Relaxed point defects in ErCu3S3 (R-3)

Each is one defect in a periodic cell, named by the atoms that it adds and removes. Nearby atoms may have rearranged, and its site needn't be the most stable one. Unless it was free, the lattice is the bulk crystal's, which may come from another functional.

Cu in place of one Er atom (Cu25Er7S24, charge -2), loosely relaxed in r2SCAN:
56
Lattice="-6.6337 -3.83 6.3119 0 7.66 6.3119 -6.6337 3.83 -6.3119" pbc="T T T"
Cu -6.972 5.103 -2.894
S -5.512 1.911 -1.56
S -8.752 3.817 -1.609
S -5.415 5.727 -1.486
Cu -4.369 3.763 -0.852
Cu -7.684 1.896 -0.842
Cu -8.01 5.755 -0.656
Cu -8.868 0.002 0.777
Cu -2.205 -0.039 0.825
Cu -12.14 1.799 0.842
Cu -5.509 1.814 0.807
Cu -8.884 3.755 0.818
Cu -2.25 3.83 0.816
Cu -5.512 5.723 0.832
Cu -8.816 7.636 0.894
Cu -5.584 9.569 0.888
S -11.03 -0.061 1.55
S -1.151 1.892 1.467
S -7.753 9.544 1.549
S -4.407 -0.048 1.602
S -7.743 1.864 1.583
S -11.051 3.776 1.57
S -4.407 3.783 1.602
S -7.716 5.72 1.631
S -4.419 7.634 1.578
Er -6.622 -0.019 3.115
Er -10.017 1.802 3.115
Er -3.267 1.859 3.142
Er -9.933 5.714 3.147
Er -3.329 5.72 3.129
Er -6.61 7.782 3.164
S -5.504 -1.914 4.678
S -8.797 -0.038 4.71
S -5.516 1.868 4.709
S -8.837 3.814 4.694
S -2.248 3.836 4.705
S -5.507 5.75 4.706
S -12.126 5.76 4.71
S -8.829 7.634 4.693
S -2.2 7.605 4.695
Cu -7.677 -1.98 5.384
Cu -4.326 0.032 5.437
Cu -7.754 1.872 5.434
Cu -4.423 3.813 5.468
Cu -11.008 3.906 5.486
Cu -1.08 5.745 5.505
Cu -7.732 5.757 5.464
Cu -11.07 7.666 5.498
Cu -4.438 7.677 5.478
Cu -5.501 1.883 7.123
Cu -8.853 3.756 7.086
Cu -5.514 5.707 7.082
S -7.729 1.907 7.871
S -4.426 3.776 7.866
S -7.695 5.704 7.858
Er -6.613 3.803 9.457

One interstitial Er atom (Cu24Er9S24, charge +3), loosely relaxed in r2SCAN:
57
Lattice="-6.6337 -3.83 6.3119 0 7.66 6.3119 -6.6337 3.83 -6.3119" pbc="T T T"
Er -6.603 3.78 -3.189
S -5.497 1.897 -1.564
S -8.806 3.796 -1.586
S -5.513 5.693 -1.587
Cu -7.684 1.9 -0.874
Cu -7.745 5.706 -0.879
Cu -4.39 3.834 -0.835
Cu -8.838 -0.101 0.776
Cu -2.187 -0.04 0.828
Cu -12.131 1.813 0.822
Cu -5.507 1.803 0.815
Cu -8.842 3.796 0.772
Cu -2.127 3.764 0.822
Cu -5.452 5.734 0.777
Cu -8.86 7.659 0.812
Cu -5.528 9.524 0.795
S -11.012 3.787 1.545
S -11.024 -0.052 1.568
S -4.411 -0.068 1.583
S -7.737 1.863 1.574
S -1.087 1.854 1.567
S -4.381 3.767 1.586
S -7.693 5.722 1.57
S -4.395 7.613 1.563
S -7.701 9.516 1.564
Er -10.003 1.828 3.134
Er -3.227 1.827 3.141
Er -6.602 3.788 3.14
Er -9.997 5.752 3.138
Er -6.628 -0.137 3.152
Er -3.223 5.74 3.157
Er -6.587 7.708 3.153
S -5.501 -1.956 4.728
S -8.819 -0.043 4.742
S -5.51 1.867 4.709
S -8.83 3.794 4.709
S -2.184 3.79 4.724
S -12.12 5.703 4.721
S -5.482 5.707 4.717
S -8.802 7.625 4.722
S -2.188 7.614 4.739
Cu -7.667 -1.963 5.487
Cu -4.381 -0.072 5.452
Cu -7.735 1.833 5.512
Cu -11.077 3.794 5.482
Cu -4.338 3.787 5.502
Cu -7.707 5.743 5.489
Cu -1.068 5.739 5.48
Cu -11.039 7.592 5.469
Cu -4.376 7.646 5.525
Cu -5.504 1.874 7.139
Cu -8.829 3.746 7.155
Cu -5.54 5.681 7.157
S -7.707 1.883 7.88
S -4.422 3.773 7.866
S -7.718 5.672 7.87
Er -6.601 3.785 9.486

One interstitial Er atom (Cu24Er9S24, charge +2, atomic moments summing to 0.7 μB), loosely relaxed in r2SCAN:
57
Lattice="-6.6337 -3.83 6.3119 0 7.66 6.3119 -6.6337 3.83 -6.3119" pbc="T T T"
Er -6.588 3.791 -3.195
S -5.518 1.891 -1.578
S -8.81 3.807 -1.592
S -5.506 5.677 -1.589
Cu -7.699 1.912 -0.886
Cu -4.386 3.796 -0.887
Cu -7.738 5.701 -0.878
Cu -8.832 -0.1 0.771
Cu -2.186 -0.042 0.823
Cu -12.134 1.807 0.821
Cu -5.51 1.803 0.822
Cu -8.852 3.787 0.787
Cu -2.126 3.764 0.833
Cu -5.438 5.742 0.767
Cu -8.863 7.654 0.825
Cu -5.528 9.52 0.806
S -11.023 3.786 1.541
S -4.382 3.759 1.533
S -4.401 -0.059 1.57
S -11.014 -0.046 1.573
S -7.737 1.849 1.559
S -1.092 1.852 1.562
S -7.687 5.728 1.563
S -4.403 7.615 1.582
S -7.699 9.514 1.564
Er -6.612 -0.11 3.142
Er -3.245 1.847 3.139
Er -9.95 1.881 3.134
Er -6.609 3.788 3.147
Er -9.971 5.719 3.144
Er -3.266 5.688 3.156
Er -6.606 7.683 3.159
S -5.518 -1.955 4.736
S -8.816 -0.042 4.719
S -5.521 1.859 4.724
S -2.178 3.783 4.733
S -12.112 5.705 4.722
S -5.467 5.73 4.744
S -8.814 7.622 4.718
S -2.174 7.593 4.727
S -8.834 3.801 4.767
Cu -4.38 -0.071 5.444
Cu -7.707 -1.959 5.477
Cu -7.755 1.821 5.533
Cu -11.083 3.791 5.476
Cu -4.335 3.781 5.494
Cu -7.701 5.749 5.48
Cu -1.062 5.733 5.48
Cu -11.041 7.593 5.472
Cu -4.335 7.697 5.494
Cu -5.508 1.876 7.145
Cu -8.835 3.783 7.193
Cu -5.521 5.67 7.172
S -7.717 1.893 7.886
S -4.415 3.761 7.879
S -7.703 5.688 7.879
Er -6.616 3.771 9.487
